Relaxed point defects in ZrO2 (P21/c)

Each is one defect in a periodic cell, named by the atoms that it adds and removes. Nearby atoms may have rearranged, and its site needn't be the most stable one. Unless it was free, the lattice is the bulk crystal's, which may come from another functional.

One interstitial Au atom (AuO48Zr24, net moment 1 μB), relaxed in r2SCAN with the lattice free:
73
Lattice="-6.0883 -5.2305 5.31 -6.0836 5.2523 5.3372 8.758 -0.0505 -21.2007" pbc="T T T"
O 5.183 0.774 -17.748
Zr 6.906 -0.272 -17.404
Zr 3.99 -2.87 -17.008
Zr 4.033 2.328 -17.025
O 2.88 -1.283 -15.822
O 2.871 3.9 -15.731
O 4.816 1.637 -15.178
Zr 3.578 0.208 -14.405
O 2.018 1.298 -13.412
O 1.909 -3.932 -13.336
O 2.506 -1.402 -13.194
O 2.373 3.861 -13.061
O -0.822 0.907 -12.475
O 4.369 0.909 -12.484
Zr 0.941 -0.288 -12.233
O -0.25 -1.92 -11.553
O -0.339 3.447 -11.356
O 1.722 1.242 -10.788
O 2.139 -1.374 -10.537
Au -0.291 0.266 -9.924
O -1.556 2.007 -9.59
Zr 0.441 -2.437 -9.547
Zr 0.419 2.939 -9.414
Zr 2.707 0.187 -9.093
Zr -2.718 0.126 -8.916
O -0.729 4.434 -8.739
O -1.045 -1.317 -8.469
O 1.142 1.408 -8.053
O 1.54 -1.322 -7.848
O -1.753 0.832 -7.147
Zr -0.032 -0.289 -6.802
Zr -2.89 -2.854 -6.399
Zr -2.935 2.376 -6.393
O -1.195 3.488 -6.125
O -1.265 -1.661 -5.95
O -4.523 1.239 -5.379
O 0.648 1.244 -5.418
O 1.128 -1.299 -5.183
O -4.094 -1.278 -5.111
O -2.13 -3.557 -4.489
O -2.151 1.681 -4.505
Zr -0.46 -2.4 -4.151
Zr -0.455 2.822 -4.192
Zr -3.384 0.227 -3.73
O -1.688 -0.928 -3.393
O -4.952 1.375 -2.747
O -4.519 -1.303 -2.48
O -2.63 -4.351 -1.87
O -2.623 0.907 -1.828
Zr -6.096 -0.196 -1.494
Zr -0.918 -0.24 -1.526
Zr -3.852 -2.854 -1.114
Zr -3.841 2.401 -1.101
O -2.14 -1.73 -0.802
O -5.422 1.282 -0.106
O -4.964 -1.283 0.144
O -3.092 -3.539 0.769
O -3.08 1.726 0.812
Zr -4.283 0.212 1.532
O -2.573 -0.905 1.837
O -7.755 -0.913 1.855
O -5.885 -3.903 2.544
O -5.865 1.336 2.544
O -5.412 -1.363 2.777
O -5.398 3.907 2.814
Zr -6.997 -0.209 3.759
O -8.209 -1.72 4.495
O -6.353 -3.981 5.196
O -6.333 1.289 5.17
Zr -7.438 -2.383 6.386
Zr -7.479 2.828 6.424
Zr -10.391 0.239 6.874
O -8.635 -0.87 7.112
